Relaxed structures: InP/In0.6875Al0.3125P on AlP0.5625Sb0.4375(110)

Each layer is strained to the substrate's lattice, and an alloy is one quasirandom cell.

Bulk InP, strained in its (110) plane (InP), relaxed in r2SCAN+rVV10:
{"group": "Imm2", "cell": {"a": 4.08, "b": 4.222, "c": 5.77}, "sites": [["In", "2a", 0, 0, 0.0032], ["P", "2b", 0, 0.5, 0.2468]]}

Bulk In0.6875Al0.3125P, strained in its (110) plane (5 Al, 11 In and 16 P atoms), relaxed in r2SCAN+rVV10:
32
Lattice="8.16 0 0 0 11.54 0 0 0 8.108" pbc="T T T"
P 2.049 9.979 0.913
P 6.13 4.332 1.007
P 2.03 4.36 1.015
In 8.145 5.847 0.991
In 4.097 5.854 0.993
P 6.109 9.892 1.015
In 4.1 11.448 0.998
In 8.139 11.454 0.998
P 4.078 1.39 3.042
P 8.058 7.309 3.04
In 2.034 2.883 3.078
In 6.124 2.876 3.081
P 4.183 7.248 3.149
In 2.045 8.651 3.076
Al 6.119 8.651 3.074
P 0 1.325 3.151
P 6.017 4.449 5.079
P 2.142 4.477 5.067
In 8.145 5.845 5.087
Al 4.097 5.858 5.083
P 6.221 10.008 5.068
In 4.099 11.448 5.084
Al 8.143 11.462 5.084
P 1.939 10.095 5.17
P 8.149 1.352 6.983
P 4.081 7.334 6.981
P 4.086 1.418 7.094
In 2.033 2.889 7.057
In 6.124 2.882 7.059
P 0.002 7.397 7.092
Al 2.039 8.657 7.059
Al 6.122 8.654 7.062

A superlattice of the two layers (10 Al, 54 In and 64 P atoms), relaxed in r2SCAN:
128
Lattice="8.16 0 0 0 11.54 0 0 0 33.1036" pbc="T T T"
P 6.112 9.985 0.921
P 2.033 4.345 1.046
In 4.077 5.843 0.978
P 2.046 9.983 0.962
In 0 11.485 0.968
P 6.125 4.356 1.066
In 0.001 5.844 1.064
In 4.078 11.484 1.061
P 4.08 1.396 3.138
P 8.159 1.381 3.079
In 2.036 2.883 3.124
In 6.122 2.884 3.133
P 4.079 7.182 3.136
In 2.042 8.662 3.135
In 6.116 8.664 3.108
P 8.159 7.198 3.193
In 8.158 0.01 5.225
P 2.038 4.277 5.246
In 4.08 5.759 5.238
P 2.041 10.075 5.239
P 6.118 10.07 5.227
In 4.081 0.012 5.259
P 6.121 4.277 5.251
In 8.159 5.759 5.268
P 4.08 7.173 7.348
In 2.04 8.657 7.344
In 6.118 8.658 7.344
P 4.08 1.408 7.37
P 8.159 1.4 7.353
In 2.038 2.882 7.365
In 6.121 2.882 7.366
P -0.001 7.18 7.363
P 2.039 4.295 9.473
P 6.12 4.296 9.468
In 4.08 5.776 9.47
In 8.159 5.774 9.47
P 2.04 10.057 9.46
P 6.119 10.052 9.472
In 4.081 11.533 9.47
In 8.158 11.535 9.47
P 4.08 1.407 11.571
P 8.159 1.4 11.587
In 2.038 2.883 11.58
In 6.121 2.883 11.572
P -0.001 7.181 11.575
P 4.079 7.175 11.591
In 2.04 8.656 11.574
In 6.118 8.658 11.599
In -0.001 0.004 13.713
In 4.079 0.004 13.68
P 2.038 4.28 13.699
P 6.121 4.289 13.68
In 0.001 5.766 13.673
In 4.077 5.766 13.705
P 2.041 10.066 13.681
P 6.118 10.064 13.722
P 4.084 1.405 15.788
P 8.154 1.39 15.847
In 2.036 2.884 15.823
In 6.122 2.882 15.785
P 4.081 7.176 15.821
P 8.158 7.19 15.763
In 2.042 8.658 15.788
In 6.117 8.663 15.847
P 2.035 4.331 17.911
P 6.125 4.291 17.886
In 8.142 5.799 17.871
P 2.043 10.075 17.891
In 4.1 11.522 17.881
In 4.1 5.802 17.959
P 6.111 9.99 18.036
In 8.137 11.522 17.972
P 8.059 7.312 19.902
P 4.077 1.419 19.956
In 2.036 2.902 20.005
In 6.123 2.895 20.001
In 2.044 8.665 19.994
Al 6.124 8.665 20.016
P 0.001 1.368 20.122
P 4.185 7.263 20.069
P 2.144 4.508 21.982
P 6.017 4.479 21.992
Al 4.098 5.885 22.008
In 8.146 5.874 21.981
P 6.226 10.019 22.005
In 4.099 11.454 21.987
Al 8.146 11.474 22.022
P 1.938 10.102 22.094
P 8.151 1.372 23.909
P 4.082 7.354 23.906
P 4.088 1.431 24
In 2.037 2.908 23.968
In 6.125 2.901 23.97
P 0.002 7.411 24.004
Al 2.039 8.673 23.986
Al 6.124 8.668 23.99
P 2.051 9.996 25.946
P 6.131 4.345 26.034
P 2.033 4.374 26.036
In 4.098 5.866 26.017
In 8.147 5.861 26.015
P 6.11 9.914 26.037
In 4.1 11.47 26.023
In 8.142 11.472 26.024
P 4.079 1.404 28.078
In 2.037 2.901 28.103
In 6.123 2.894 28.114
P 8.059 7.321 28.071
In 2.046 8.665 28.108
Al 6.122 8.665 28.083
P 0.002 1.345 28.168
P 4.186 7.265 28.167
P 2.143 4.504 30.086
P 6.015 4.467 30.117
Al 4.099 5.879 30.099
In 8.143 5.865 30.131
P 6.225 10.023 30.065
In 4.1 11.46 30.125
Al 8.144 11.478 30.091
P 1.937 10.109 30.204
P 8.153 1.387 31.967
P 4.079 7.355 31.99
Al 6.123 8.669 32.046
P 4.082 1.438 32.137
In 2.035 2.908 32.066
In 6.122 2.903 32.106
Al 2.037 8.671 32.095
P 0 7.405 32.153
